Relaxed point defects in Sr3O4Tl2 (P-3m1)

Each is one defect in a periodic cell, named by the atoms that it adds and removes. Nearby atoms may have rearranged, and its site needn't be the most stable one. Unless it was free, the lattice is the bulk crystal's, which may come from another functional.

O in place of one Sr atom (O29Sr20Tl14, charge -3, atomic moments summing to 0.9 μB), relaxed in r2SCAN+rVV10:
63
Lattice="7.2351 6.2657 0 -1.8088 9.3986 0 0 0 15.0439" pbc="T T T"
Sr 3.603 6.233 0.023
Sr 0.006 6.339 0.036
Sr 1.907 9.4 0.026
O 0.015 2.105 1.512
O 5.45 5.208 1.545
O 1.844 11.514 1.532
O 5.423 11.512 1.542
O 1.801 5.231 1.571
O 0.026 8.386 1.567
O 3.643 8.356 1.579
Sr 0.001 4.191 2.972
Sr 3.622 4.174 2.985
Sr 1.825 7.323 3.016
Sr 5.442 7.301 2.965
Sr 0.02 10.468 2.962
Sr 3.637 10.453 2.99
Sr 5.439 13.597 2.989
O 1.79 3.167 4.388
O 0.008 6.285 4.417
O 3.635 6.253 4.427
O -1.772 9.42 4.388
O 1.798 9.426 4.394
O 5.441 9.362 4.372
O 3.633 12.538 4.429
Tl 0.004 2.08 5.916
Tl 0.008 8.374 5.93
Tl 3.626 8.364 5.927
Tl 5.445 11.447 5.94
Tl 1.808 5.211 5.952
Tl 5.452 5.218 5.954
Tl 1.789 11.497 5.953
Tl 5.416 13.223 9.03
Tl 5.233 7.576 9.055
Tl 3.338 10.563 9.115
Tl 3.677 4.281 9.162
Tl 1.749 7.357 9.241
Tl 0.029 4.059 9.254
Tl -0.334 10.486 9.276
O -1.536 8.7 10.379
O 5.074 9.724 10.392
O 2.059 3.317 10.54
O 0.089 6.155 10.684
O 3.582 6.359 10.685
O 3.575 12.602 10.711
O 6.681 7.596 10.826
O 1.835 9.387 10.753
Sr 5.606 5.463 11.932
Sr 1.832 5.179 12.104
Sr 0.075 8.39 12.131
Sr 3.805 8.4 12.068
Sr 1.754 11.519 12.065
Sr 5.459 11.514 12.057
O 3.61 4.157 13.625
O 1.853 7.32 13.618
O 3.684 10.475 13.598
O 5.439 13.642 13.589
O 0.007 4.381 13.717
O 0.179 10.361 13.732
O 5.296 7.254 13.768
Sr 0.015 0.074 14.961
Sr 1.778 3.115 14.96
Sr 5.498 9.406 14.972
Sr 3.638 12.576 15.006

O in place of one Tl atom (O29Sr21Tl13, charge +1, atomic moments summing to 1.6 μB), loosely relaxed in r2SCAN+rVV10:
63
Lattice="7.2351 6.2657 0 -1.8088 9.3986 0 0 0 15.0439" pbc="T T T"
Sr 1.814 3.128 0.025
Sr 0.026 6.244 0.033
Sr 3.641 6.282 0.018
Sr -1.788 9.394 0.031
Sr 1.797 9.394 0.025
Sr 5.444 9.389 0.026
O 0.027 2.081 1.527
O 5.486 5.216 1.502
O 3.613 8.352 1.538
O 1.79 11.502 1.5
O 5.424 11.45 1.489
O 1.835 5.238 1.55
O 0.028 8.347 1.575
Sr 3.675 4.233 2.925
Sr 3.537 10.478 2.903
Sr 5.484 13.462 2.967
Sr 0.051 4.111 3.097
Sr 1.838 7.312 3.065
Sr 5.496 7.35 3.053
Sr -0.1 10.448 3.121
O 5.182 9.56 4.265
O 2.12 3.159 4.449
O 0.058 6.202 4.455
O 3.741 6.263 4.508
O 1.787 9.472 4.485
O 3.59 12.56 4.548
O 5.422 15.362 4.467
O 6.357 8.868 4.845
Tl 5.506 5.296 5.775
Tl 1.816 11.488 5.767
Tl 1.805 5.08 5.993
Tl -0.001 8.316 5.989
Tl 3.705 8.344 6.046
Tl 5.547 11.433 6.024
Tl 0.011 4.158 9.103
Tl 3.64 4.172 9.124
Tl 1.805 7.307 9.126
Tl 5.446 7.299 9.107
Tl 3.598 10.449 9.132
Tl -0.004 10.455 9.097
Tl 5.419 13.581 9.129
O 1.84 3.145 10.619
O 3.645 6.244 10.605
O 0.002 6.27 10.606
O -1.799 9.394 10.617
O 1.81 9.404 10.614
O 5.419 9.377 10.608
O 3.627 12.529 10.632
Sr 0.015 2.088 12.065
Sr 1.822 5.22 12.068
Sr 5.443 5.221 12.074
Sr 3.62 8.349 12.066
Sr 0.008 8.354 12.065
Sr 1.815 11.486 12.073
Sr 5.439 11.481 12.064
O 0.011 4.176 13.545
O 5.443 7.309 13.55
O 3.627 4.185 13.558
O 1.817 7.305 13.56
O 0.008 10.439 13.552
O 3.627 10.429 13.55
O 5.451 13.567 13.556
Sr 3.635 12.529 15.015

O in place of one Tl atom (O29Sr21Tl13, charge +3), loosely relaxed in r2SCAN+rVV10:
63
Lattice="7.2351 6.2657 0 -1.8088 9.3986 0 0 0 15.0439" pbc="T T T"
Sr 1.814 3.135 0.024
Sr 0.021 6.255 0.029
Sr 3.648 6.281 0.016
Sr -1.79 9.404 0.028
Sr 1.797 9.398 0.03
Sr 5.447 9.386 0.025
O 5.504 5.211 1.546
O 5.431 11.427 1.54
O 1.793 11.476 1.538
O 0.037 2.08 1.561
O 1.841 5.225 1.572
O 0.035 8.337 1.601
O 3.635 8.332 1.565
Sr 3.548 10.437 2.938
Sr 3.687 4.19 2.97
Sr 5.478 13.458 2.988
Sr 0.054 4.13 3.078
Sr 1.877 7.276 3.052
Sr 5.516 7.303 3.083
Sr -0.085 10.442 3.151
O 5.197 9.468 4.354
O 2.201 3.075 4.562
O 0.101 6.242 4.552
O 3.817 6.182 4.614
O 3.624 12.465 4.608
O -1.717 8.995 4.684
O 1.748 9.358 4.653
O 6.452 8.866 4.833
Tl 5.516 5.103 5.905
Tl 0.059 8.198 5.911
Tl 1.888 11.409 5.872
Tl 1.82 4.949 6.057
Tl 3.736 8.202 6.114
Tl 5.549 11.347 6.084
Tl -0.017 4.233 9.048
Tl 5.442 7.382 9.017
Tl -0.071 10.564 9.021
Tl 3.559 4.266 9.078
Tl 1.734 7.403 9.097
Tl 3.575 10.545 9.106
Tl 5.372 13.686 9.088
O 0 0.013 10.545
O 3.536 6.324 10.469
O -0.013 6.373 10.485
O 1.808 9.444 10.468
O 5.336 9.462 10.509
O 3.613 12.583 10.505
O 1.84 3.169 10.553
Sr -0.005 2.119 12.037
Sr 5.421 5.264 12.042
Sr 5.424 11.522 12.04
Sr 1.798 5.25 12.05
Sr -0.007 8.399 12.056
Sr 3.602 8.385 12.052
Sr 1.805 11.519 12.055
O -0.008 4.202 13.503
O 3.625 4.205 13.51
O 1.804 7.323 13.531
O 5.431 7.327 13.498
O 0.003 10.472 13.513
O 3.624 10.461 13.515
O 5.429 13.596 13.515
Sr 3.629 12.539 15.024

O in place of one Tl atom (O29Sr21Tl13, charge -1), relaxed in r2SCAN+rVV10:
63
Lattice="7.2351 6.2657 0 -1.8088 9.3986 0 0 0 15.0439" pbc="T T T"
Sr 1.789 3.135 0.045
Sr -0.002 6.242 0.035
Sr 3.612 6.279 0.03
Sr 1.777 9.394 0.038
Sr 5.405 9.376 0.047
Sr 5.423 15.658 0.049
O -0.01 2.08 1.506
O 1.804 5.226 1.497
O 5.448 5.221 1.462
O -0.005 8.336 1.503
O 3.595 8.334 1.493
O 5.41 11.441 1.461
O 1.771 11.513 1.453
Sr 3.713 4.25 2.926
Sr 1.806 7.299 3.024
Sr 3.518 10.454 2.956
Sr 5.446 13.469 2.977
Sr -0.025 4.098 3.099
Sr 5.506 7.355 3.145
Sr -0.09 10.434 3.114
O 2.085 3.272 4.277
O 0.027 6.201 4.422
O 3.643 6.297 4.401
O 1.752 9.402 4.419
O 5.183 9.481 4.361
O 3.606 12.505 4.397
O 5.385 15.393 4.371
O 0.885 2.614 4.875
Tl 5.498 5.193 5.902
Tl -0.102 8.408 5.914
Tl 3.673 8.37 5.899
Tl 5.452 11.334 5.898
Tl 1.803 5.254 5.969
Tl 1.854 11.457 5.956
Tl -0.02 4.164 9.126
Tl 3.597 4.181 9.15
Tl 1.774 7.321 9.137
Tl 5.41 7.315 9.123
Tl 3.593 10.446 9.148
Tl -0.051 10.46 9.125
Tl 5.396 13.573 9.141
O 1.787 3.133 10.675
O -0.016 6.248 10.66
O 3.608 6.273 10.656
O 7.22 6.264 10.666
O 1.775 9.398 10.652
O 5.398 9.404 10.664
O 3.593 12.524 10.677
Sr -0.021 2.086 12.085
Sr 1.795 5.216 12.087
Sr 5.415 5.226 12.078
Sr -0.026 8.351 12.082
Sr 3.598 8.356 12.082
Sr 1.776 11.485 12.084
Sr 5.413 11.483 12.083
O -0.021 4.171 13.563
O 3.606 4.177 13.558
O 1.791 7.308 13.558
O 5.412 7.302 13.561
O -0.021 10.438 13.564
O 3.596 10.435 13.557
O 5.415 13.57 13.563
Sr 3.608 12.518 15.04

O in place of one Tl atom (O29Sr21Tl13, charge -3), relaxed in r2SCAN+rVV10:
63
Lattice="7.2351 6.2657 0 -1.8088 9.3986 0 0 0 15.0439" pbc="T T T"
O 5.458 5.236 1.431
O 1.787 11.499 1.432
O 5.432 11.459 1.429
O 0.004 2.087 1.48
O 1.806 5.233 1.454
O 3.618 8.335 1.454
O 0.018 8.356 1.454
Sr 3.666 4.214 2.918
Sr 3.571 10.453 2.912
Sr 5.451 13.515 2.92
Sr 0.011 4.123 3.023
Sr 1.814 7.305 2.966
Sr 5.48 7.33 3.026
Sr -0.039 10.461 3.028
O 1.952 3.21 4.278
O 0.026 6.216 4.333
O 3.658 6.295 4.334
O 1.778 9.404 4.322
O 5.299 9.469 4.271
O 3.626 12.526 4.298
O 5.439 15.5 4.284
Tl 5.422 11.386 5.841
Tl 1.76 11.543 5.836
Tl 1.828 5.13 5.864
Tl 5.535 5.245 5.85
Tl -0.041 8.371 5.856
Tl 3.695 8.385 5.854
O -0.05 2.136 7.959
Tl -0.003 4.221 8.796
Tl 5.432 7.274 8.802
Tl -0.019 10.506 8.827
Tl 3.575 4.221 9.171
Tl 1.805 7.303 9.211
Tl 3.614 10.359 9.173
Tl 5.482 13.613 9.168
O 1.847 3.145 10.641
O 5.412 15.63 10.648
O 5.382 9.445 10.662
O 3.617 12.543 10.661
O 3.488 6.162 10.792
O -0.037 6.434 10.794
O 1.96 9.345 10.788
Sr -0.011 2.101 11.872
Sr 1.722 5.205 12.043
Sr 5.411 5.234 12.008
Sr 0.022 8.446 12.045
Sr 1.81 11.481 12
Sr 5.43 11.502 12.01
Sr 3.672 8.297 12.051
O -0.033 4.156 13.558
O 3.61 4.164 13.571
O 1.807 7.309 13.606
O 5.464 7.293 13.558
O 3.628 10.447 13.574
O -0.001 10.49 13.555
O 5.418 13.591 13.575
Sr 0.011 0.014 15.01
Sr 1.798 3.135 15.016
Sr 0 6.263 15.014
Sr 3.624 6.264 15.011
Sr 1.809 9.403 15.013
Sr 5.433 9.389 15.011
Sr 3.616 12.532 14.987

O in place of one Tl atom (O29Sr21Tl13, charge +2, atomic moments summing to 0.8 μB), loosely relaxed in r2SCAN+rVV10:
63
Lattice="7.2351 6.2657 0 -1.8088 9.3986 0 0 0 15.0439" pbc="T T T"
Sr 1.814 3.134 0.022
Sr 0.025 6.247 0.03
Sr 3.642 6.282 0.01
Sr -1.786 9.399 0.023
Sr 1.796 9.396 0.019
Sr 5.443 9.395 0.029
O 0.027 2.092 1.546
O 5.498 5.219 1.524
O 5.424 11.446 1.516
O 1.791 11.491 1.516
O 1.835 5.236 1.566
O 0.032 8.345 1.584
O 3.624 8.344 1.551
Sr 3.68 4.218 2.938
Sr 3.537 10.463 2.92
Sr 1.866 7.298 3.04
Sr 5.472 13.463 2.959
Sr 0.052 4.125 3.11
Sr 5.507 7.339 3.068
Sr -0.089 10.46 3.107
O 5.192 9.545 4.281
O 2.145 3.135 4.486
O 3.773 6.232 4.54
O 0.078 6.268 4.52
O -1.735 9.055 4.567
O 1.737 9.41 4.567
O 3.601 12.523 4.57
O 6.376 8.859 4.853
Tl 5.504 5.22 5.832
Tl 1.833 11.472 5.803
Tl 0.032 8.266 5.876
Tl 1.839 5.042 6.036
Tl 3.761 8.295 6.081
Tl 5.53 11.396 6.065
Tl 0.002 4.173 9.082
Tl 3.606 4.192 9.101
Tl 1.771 7.348 9.116
Tl 5.437 7.321 9.081
Tl -0.025 10.483 9.072
Tl 3.591 10.476 9.132
Tl 5.402 13.607 9.121
O 1.824 3.135 10.593
O -0.008 6.305 10.562
O 3.601 6.282 10.554
O -1.806 9.394 10.578
O 1.805 9.418 10.568
O 5.392 9.402 10.571
O 3.636 12.546 10.587
Sr 0.003 2.095 12.051
Sr 1.81 5.227 12.056
Sr 5.43 5.237 12.056
Sr 0 8.372 12.064
Sr 3.614 8.361 12.064
Sr 1.811 11.498 12.061
Sr 5.435 11.492 12.059
O 0.005 4.181 13.532
O 3.625 4.194 13.536
O 1.811 7.308 13.547
O 5.438 7.314 13.537
O 3.623 10.44 13.539
O 0.005 10.453 13.538
O 5.439 13.578 13.542
Sr 3.629 12.53 15.012

O in place of one Tl atom (O29Sr21Tl13, charge -2, atomic moments summing to 0.8 μB), loosely relaxed in r2SCAN+rVV10:
63
Lattice="7.2351 6.2657 0 -1.8088 9.3986 0 0 0 15.0439" pbc="T T T"
O 1.821 5.236 1.449
O 5.46 5.239 1.424
O 3.628 8.354 1.442
O 1.803 11.507 1.422
O 5.439 11.465 1.421
O 0.018 2.096 1.473
O 0.025 8.36 1.453
Sr 3.685 4.22 2.941
Sr 3.577 10.459 2.933
Sr 5.453 13.52 2.934
Sr 0.023 4.132 3.033
Sr 1.832 7.316 2.98
Sr 5.484 7.338 3.03
Sr -0.028 10.473 3.037
O 1.96 3.218 4.295
O 0.035 6.226 4.342
O 1.781 9.417 4.338
O 5.314 9.475 4.284
O 3.639 12.531 4.328
O 5.445 15.514 4.294
O 3.672 6.303 4.352
Tl -0.025 8.378 5.848
Tl 5.422 11.403 5.838
Tl 1.789 11.552 5.829
Tl 1.851 5.157 5.854
Tl 5.566 5.294 5.883
Tl 3.737 8.396 5.872
O -0.308 1.945 7.981
Tl -0.026 4.132 8.814
Tl -0.109 10.467 8.856
Tl 3.584 4.158 9.105
Tl 3.555 10.373 9.142
Tl 5.442 13.56 9.132
Tl 1.74 7.345 9.156
Tl 5.358 7.283 9.18
O 1.832 3.145 10.599
O 7.186 6.272 10.608
O 5.403 9.374 10.62
O 3.618 12.529 10.641
O 3.576 6.216 10.693
O -0.021 6.408 10.728
O 1.919 9.349 10.744
Sr 0.021 2.11 11.962
Sr 1.766 5.226 12.004
Sr 5.436 5.211 12.038
Sr 0.008 8.42 12.03
Sr 1.806 11.483 11.999
Sr 5.446 11.49 11.99
Sr 3.643 8.337 12.074
O -0.003 4.176 13.513
O 3.619 4.186 13.529
O 5.465 7.302 13.538
O 3.637 10.449 13.545
O 0.003 10.479 13.533
O 5.43 13.584 13.538
O 1.813 7.312 13.559
Sr 0.017 0.013 15.031
Sr 1.817 3.142 15.019
Sr 0.013 6.267 15.018
Sr 3.63 6.277 15.026
Sr 1.807 9.407 15.027
Sr 5.451 9.398 15.028
Sr 3.631 12.534 14.998

Sr in place of one O atom (O27Sr22Tl14, charge +2), relaxed in r2SCAN+rVV10:
63
Lattice="7.2351 6.2657 0 -1.8088 9.3986 0 0 0 15.0439" pbc="T T T"
O 1.904 11.613 1.437
O 0.093 2.141 1.463
O 1.92 5.296 1.46
O 5.545 5.333 1.505
O 0.103 8.457 1.467
O 3.715 8.462 1.462
O 5.525 11.6 1.456
Sr 5.434 7.477 2.83
Sr 0.19 10.581 2.764
Sr 0.111 4.223 2.899
Sr 3.736 4.275 2.937
Sr 3.68 10.581 2.899
Sr 5.597 13.589 2.856
Sr 1.891 7.35 2.958
O 1.948 9.439 4.208
O 0.079 6.215 4.31
O 5.424 9.518 4.285
O 1.844 3.123 4.385
O 3.845 6.335 4.415
O 3.837 12.892 4.419
Tl 3.504 8.472 5.814
Tl 5.282 11.419 5.783
Tl 2.03 4.996 5.854
Tl 0.288 10.002 5.87
Tl -0.207 2.517 6.015
Sr 5.474 5.433 5.955
Tl 2.162 12.1 6.362
Tl 0.102 7.197 6.477
Tl 0.072 4.306 9.131
Tl 5.494 7.415 9.146
Tl 3.679 10.526 9.129
Tl 3.679 4.344 9.236
Tl 1.931 7.455 9.189
Tl 0.05 10.579 9.192
Tl 5.428 13.702 9.201
O 0.048 0.095 10.643
O 0.027 6.411 10.593
O 5.49 9.444 10.58
O 1.886 9.521 10.632
O 3.7 12.645 10.642
O 1.906 3.263 10.652
O 3.713 6.387 10.676
Sr 0.083 2.194 12.041
Sr 1.874 5.344 12.046
Sr 0.071 8.467 12.046
Sr 5.504 11.582 12.032
Sr 5.505 5.333 12.078
Sr 3.703 8.461 12.059
Sr 1.894 11.599 12.054
O 0.079 4.283 13.514
O 3.697 4.29 13.534
O 1.891 7.412 13.528
O 5.518 7.422 13.543
O 0.088 10.544 13.531
O 3.71 10.55 13.529
O 5.517 13.662 13.527
Sr 0.089 0.09 14.991
Sr 1.899 3.25 14.964
Sr 0.101 6.363 14.987
Sr 3.698 6.361 14.993
Sr 1.916 9.483 14.978
Sr 5.517 9.514 14.979
Sr 3.711 12.64 14.987

Sr in place of one O atom (O27Sr22Tl14, charge +4), loosely relaxed in r2SCAN+rVV10:
63
Lattice="7.2351 6.2657 0 -1.8088 9.3986 0 0 0 15.0439" pbc="T T T"
O 1.863 5.278 1.437
O 5.435 11.552 1.45
O 0.045 2.119 1.472
O 5.489 5.298 1.489
O 0.025 8.432 1.488
O 3.659 8.451 1.457
O 1.852 11.55 1.476
Sr 0.052 4.244 2.837
Sr 5.362 7.459 2.773
Sr 0.113 10.549 2.775
Sr 5.472 13.537 2.778
Sr 3.657 4.257 2.89
Sr 1.865 7.361 2.876
Sr 3.644 10.544 2.946
O 0.061 6.361 4.34
O 5.477 9.482 4.327
O 1.734 3.167 4.37
O 3.757 6.322 4.378
O 1.769 9.415 4.393
O 3.736 12.796 4.434
Tl 0.009 8.376 5.727
Tl -0.039 2.26 5.757
Tl 1.773 5.327 5.827
Tl 1.605 11.463 5.806
Tl 5.541 11.544 5.761
Sr 5.253 5.319 5.9
Tl 3.618 8.477 5.872
Tl 3.59 12.434 8.045
Tl -0.063 4.208 9.034
Tl 1.771 7.359 9.05
Tl 0.068 10.616 9.036
Tl 3.156 4.529 9.097
Tl 5.542 7.209 9.09
Tl -1.384 7.585 9.169
Tl 3.695 9.91 9.224
O 3.714 12.551 10.461
O 1.829 3.211 10.57
O 0.067 6.314 10.581
O 3.617 6.335 10.552
O 5.457 9.289 10.561
O 1.886 9.373 10.573
O -1.714 9.466 10.588
Sr 0.055 2.126 12.036
Sr 5.474 5.226 11.974
Sr 1.893 11.543 11.955
Sr 5.456 11.525 11.978
Sr 1.819 5.28 12.064
Sr 3.663 8.335 12.105
Sr 0.078 8.419 12.079
O 0.036 4.23 13.492
O 3.664 4.225 13.464
O 5.475 7.338 13.501
O 1.853 7.352 13.537
O 0.069 10.501 13.486
O 3.663 10.49 13.471
O 5.467 13.609 13.469
Sr 1.856 3.187 14.941
Sr 5.48 9.474 14.947
Sr 3.644 12.582 14.924
Sr 0.035 0.054 14.952
Sr 0.044 6.319 14.957
Sr 3.671 6.288 14.971
Sr 1.862 9.463 14.966

Sr in place of one O atom (O27Sr22Tl14, charge -2), loosely relaxed in r2SCAN+rVV10:
63
Lattice="7.2351 6.2657 0 -1.8088 9.3986 0 0 0 15.0439" pbc="T T T"
O 1.942 4.985 1.332
O 5.541 11.295 1.339
O 0.146 1.825 1.366
O 5.57 5.027 1.377
O 0.117 8.192 1.377
O 3.776 8.155 1.368
O 1.907 11.262 1.401
Sr 0.106 3.96 2.812
Sr 0.207 10.27 2.847
Sr 5.564 13.315 2.843
Sr 1.913 7.107 2.936
Sr 5.469 7.104 2.853
Sr 3.776 10.265 2.949
Sr 3.645 3.956 3.048
O 0.1 6 3.963
O 3.765 12.403 4.043
O 3.734 6.099 4.061
O 5.573 9.096 4.199
O 1.951 9.218 4.186
O 1.646 2.779 4.289
Sr -0.144 2.598 5.912
Tl 3.604 8.725 5.952
Tl 4.66 14.664 5.99
Tl 0.394 9.045 6.064
Tl 0.175 5.992 6.22
Tl 4.35 11.73 6.2
Tl 3.42 5.614 6.289
Tl 1.252 11.945 6.313
Tl 1.976 7.143 9.045
Tl 5.615 7.121 9.117
Tl 5.647 13.424 9.073
Tl 0.16 3.938 9.175
Tl 3.858 3.983 9.159
Tl 0.156 10.185 9.153
Tl 3.782 10.222 9.19
O 0.182 5.952 10.632
O 3.848 6.076 10.646
O 1.958 2.915 10.673
O -1.697 9.216 10.716
O 1.983 9.217 10.72
O 5.567 9.207 10.721
O 3.801 12.312 10.683
Sr 0.149 1.888 12.042
Sr 1.992 5.012 12.012
Sr 5.59 5.009 12.047
Sr 0.147 8.127 11.997
Sr 3.774 8.142 12.04
Sr 1.961 11.288 12.039
Sr 5.584 11.283 12.049
O 0.162 3.978 13.521
O 3.765 3.968 13.515
O 1.948 7.097 13.498
O 5.563 7.105 13.523
O 0.155 10.216 13.495
O 3.757 10.241 13.528
O 5.576 13.356 13.511
Sr 1.954 2.922 14.97
Sr 3.75 6.039 15.006
Sr 0.15 6.069 14.979
Sr -1.668 9.181 14.965
Sr 1.958 9.183 14.98
Sr 5.558 9.194 14.97
Sr 3.727 12.329 15.019

Sr in place of one O atom (O27Sr22Tl14, charge -4), loosely relaxed in r2SCAN+rVV10:
63
Lattice="7.2351 6.2657 0 -1.8088 9.3986 0 0 0 15.0439" pbc="T T T"
O 2.112 5.047 1.331
O 3.94 8.155 1.325
O 5.741 11.326 1.335
O 0.317 1.853 1.395
O 5.756 5.067 1.358
O 0.294 8.209 1.392
O 2.089 11.275 1.368
Sr 5.713 7.153 2.794
Sr 0.273 3.96 2.948
Sr 2.072 7.114 2.884
Sr 3.928 10.311 2.878
Sr 5.738 13.363 2.918
Sr 3.909 4.076 2.965
Sr 0.429 10.272 3.014
O 3.921 12.383 3.979
O 2.124 2.974 4.053
O 0.276 6.048 4.088
O 3.924 6.25 4.135
O 5.626 9.165 4.13
O 2.298 9.144 4.224
Sr 4.147 8.077 5.64
Tl 5.305 15.449 5.79
Tl 1.001 2.519 6.142
Tl 0.436 7.31 6.118
Tl 2.634 5.07 6.163
Tl 6.127 10.916 6.153
Tl 3.656 12.885 6.206
Tl 1.794 10.275 6.352
Tl 5.777 6.998 8.803
Tl 5.676 13.413 8.991
Tl 3.845 10.165 9.101
Tl 3.894 3.93 9.2
Tl 0.205 4.05 9.213
Tl 2.168 7.066 9.155
Tl 0.193 10.26 9.189
O 2.086 2.926 10.738
O 2.115 9.149 10.732
O -1.452 9.192 10.746
O 3.861 12.347 10.741
O 0.347 6.006 10.788
O 3.876 5.991 10.753
O 5.767 9.284 10.758
Sr 0.284 1.895 12.031
Sr 5.738 5.034 12.003
Sr 0.322 8.118 12.031
Sr 3.964 8.136 11.977
Sr 2.098 11.265 12.045
Sr 5.703 11.329 12.038
Sr 2.113 4.988 12.085
O 2.133 7.112 13.539
O 5.737 7.122 13.526
O 0.306 10.242 13.535
O 3.917 10.246 13.54
O 5.726 13.389 13.55
O 0.299 3.979 13.571
O 3.926 3.957 13.556
Sr 2.108 2.926 15.034
Sr 0.306 6.078 14.997
Sr 3.93 6.068 14.966
Sr -1.483 9.207 14.98
Sr 2.116 9.198 14.977
Sr 5.738 9.223 14.969
Sr 3.906 12.362 15.001

Sr in place of one O atom (O27Sr22Tl14, charge +3, atomic moments summing to 0.4 μB), relaxed in r2SCAN+rVV10:
63
Lattice="7.2351 6.2657 0 -1.8088 9.3986 0 0 0 15.0439" pbc="T T T"
O 1.909 11.633 1.448
O 0.085 2.207 1.48
O 1.911 5.367 1.467
O 5.543 5.375 1.493
O 0.094 8.496 1.505
O 3.713 8.496 1.497
O 5.504 11.623 1.464
Sr 0.154 10.653 2.778
Sr 5.521 13.607 2.811
Sr 0.094 4.302 2.894
Sr 3.724 4.318 2.875
Sr 1.906 7.425 2.929
Sr 5.454 7.498 2.859
Sr 3.68 10.587 2.913
O 1.865 3.212 4.348
O 0.113 6.382 4.339
O 5.477 9.548 4.325
O 1.834 9.55 4.372
O 3.717 12.779 4.421
O 3.86 6.318 4.456
Tl -0.139 8.707 5.439
Tl 1.936 5.202 5.699
Tl 5.383 11.502 5.74
Tl -0.004 2.314 5.903
Tl 3.63 8.463 5.911
Tl 1.809 11.521 5.905
Sr 5.326 5.18 6.027
Tl 0.145 6.691 7.528
Tl 3.654 4.342 9.135
Tl 5.542 7.478 9.119
Tl 0.135 10.544 9.074
Tl 3.733 10.66 9.082
Tl 0.095 4.168 9.169
Tl 2.222 7.608 9.298
Tl 5.242 13.863 9.278
O 0.044 6.437 10.542
O 0.066 0.163 10.624
O 1.944 3.301 10.556
O 5.549 9.5 10.569
O 1.948 9.571 10.641
O 3.758 6.419 10.679
O 3.686 12.712 10.654
Sr 1.883 5.393 12.02
Sr 0.095 8.497 12.021
Sr 1.905 11.646 12.047
Sr 5.535 11.641 12.019
Sr 0.123 2.228 12.054
Sr 5.506 5.387 12.112
Sr 3.754 8.529 12.095
O 0.097 4.33 13.505
O 3.695 4.337 13.531
O 1.907 7.46 13.512
O 5.539 7.474 13.549
O 0.102 10.587 13.523
O 3.722 10.596 13.523
O 5.535 13.712 13.523
Sr 0.101 0.139 14.994
Sr 1.902 3.3 14.959
Sr 0.11 6.415 14.973
Sr 3.703 6.415 14.994
Sr 1.914 9.533 14.974
Sr 5.527 9.559 14.991
Sr 3.71 12.668 14.966

Sr in place of one O atom (O27Sr22Tl14, charge +1, atomic moments summing to 0.5 μB), loosely relaxed in r2SCAN+rVV10:
63
Lattice="7.2351 6.2657 0 -1.8088 9.3986 0 0 0 15.0439" pbc="T T T"
O 1.931 5.367 1.429
O 1.907 11.637 1.441
O 5.525 11.65 1.427
O 0.108 2.185 1.474
O 5.55 5.39 1.473
O 0.123 8.521 1.456
O 3.75 8.504 1.457
Sr 0.199 10.621 2.845
Sr 0.103 4.305 2.931
Sr 3.727 4.325 2.907
Sr 5.464 7.511 2.87
Sr 3.706 10.631 2.924
Sr 5.597 13.64 2.859
Sr 1.926 7.431 2.969
O 0.136 6.372 4.148
O 1.852 3.215 4.274
O 1.953 9.536 4.297
O 5.436 9.54 4.293
O 3.808 12.854 4.321
O 3.889 6.318 4.431
Tl 3.483 8.338 5.863
Tl -0.151 2.515 5.986
Tl 2.21 4.778 5.984
Sr 5.413 5.17 5.956
Tl -0.092 9.454 5.975
Tl 4.937 11.252 5.979
Tl 1.879 11.575 6.123
Tl 0.036 6.654 6.413
Tl 0.09 4.287 9.122
Tl 5.51 7.45 9.144
Tl 1.901 7.486 9.145
Tl 3.737 4.343 9.204
Tl 0.075 10.607 9.173
Tl 3.683 10.572 9.17
Tl 5.467 13.738 9.179
O 1.959 3.308 10.648
O 0.036 6.447 10.59
O 5.506 9.487 10.617
O 1.892 9.557 10.649
O 0.077 0.145 10.652
O 3.738 6.413 10.66
O 3.716 12.671 10.67
Sr 0.106 2.238 12.04
Sr 1.897 5.39 12.026
Sr 0.089 8.505 12.049
Sr 3.712 8.498 12.049
Sr 5.525 11.623 12.039
Sr 5.526 5.372 12.07
Sr 1.913 11.636 12.067
O 0.108 4.327 13.512
O 3.707 4.334 13.531
O 1.91 7.459 13.524
O 5.535 7.47 13.531
O 0.102 10.591 13.532
O 3.728 10.584 13.534
O 5.531 13.71 13.532
Sr 0.107 0.145 15.005
Sr 1.907 3.293 14.99
Sr 0.121 6.412 14.995
Sr 3.72 6.409 14.994
Sr 1.928 9.533 14.996
Sr 5.54 9.558 14.991
Sr 3.72 12.683 14.988

Sr in place of one O atom (O27Sr22Tl14, charge -1, atomic moments summing to 0.5 μB), loosely relaxed in r2SCAN+rVV10:
63
Lattice="7.2351 6.2657 0 -1.8088 9.3986 0 0 0 15.0439" pbc="T T T"
O 1.939 4.994 1.347
O 0.143 1.836 1.383
O 5.551 5.029 1.401
O 0.107 8.192 1.394
O 3.772 8.157 1.372
O 1.905 11.271 1.407
O 5.535 11.301 1.353
Sr 0.103 3.968 2.824
Sr 5.47 7.126 2.835
Sr 0.209 10.268 2.85
Sr 1.913 7.107 2.933
Sr 3.769 10.268 2.921
Sr 5.541 13.314 2.855
Sr 3.651 3.986 3.012
O 0.093 6.019 3.972
O 3.752 6.12 4.104
O 3.722 12.381 4.073
O 5.56 9.105 4.244
O 1.966 9.224 4.203
O 1.652 2.775 4.31
Sr -0.114 2.581 5.934
Tl 3.672 8.65 5.866
Tl 4.582 14.736 6.027
Tl 0.433 8.922 6.081
Tl 0.224 5.915 6.215
Tl 4.44 11.748 6.181
Tl 1.347 11.878 6.203
Tl 3.368 5.594 6.31
Tl 1.992 7.121 9.099
Tl 5.62 7.126 9.123
Tl 5.597 13.392 9.114
Tl 0.165 3.938 9.178
Tl 3.836 3.958 9.156
Tl 0.158 10.228 9.177
Tl 3.776 10.206 9.166
O 0.175 5.983 10.609
O 3.841 6.091 10.626
O 1.953 2.928 10.677
O -1.668 9.21 10.68
O 1.948 9.214 10.685
O 5.573 9.212 10.697
O 3.804 12.32 10.666
Sr 0.144 1.893 12.047
Sr 1.985 5.02 12.022
Sr 5.586 5.019 12.041
Sr 0.148 8.134 12.017
Sr 3.768 8.16 12.038
Sr 1.962 11.287 12.041
Sr 5.581 11.282 12.05
O 0.159 3.984 13.514
O 3.764 3.974 13.5
O 1.948 7.104 13.497
O 5.56 7.111 13.51
O 0.145 10.222 13.497
O 3.754 10.247 13.521
O 5.572 13.365 13.505
Sr 1.95 2.932 14.969
Sr 3.747 6.043 14.993
Sr 0.143 6.071 14.984
Sr -1.68 9.184 14.98
Sr 1.951 9.191 14.977
Sr 5.558 9.202 14.964
Sr 3.727 12.34 15.006
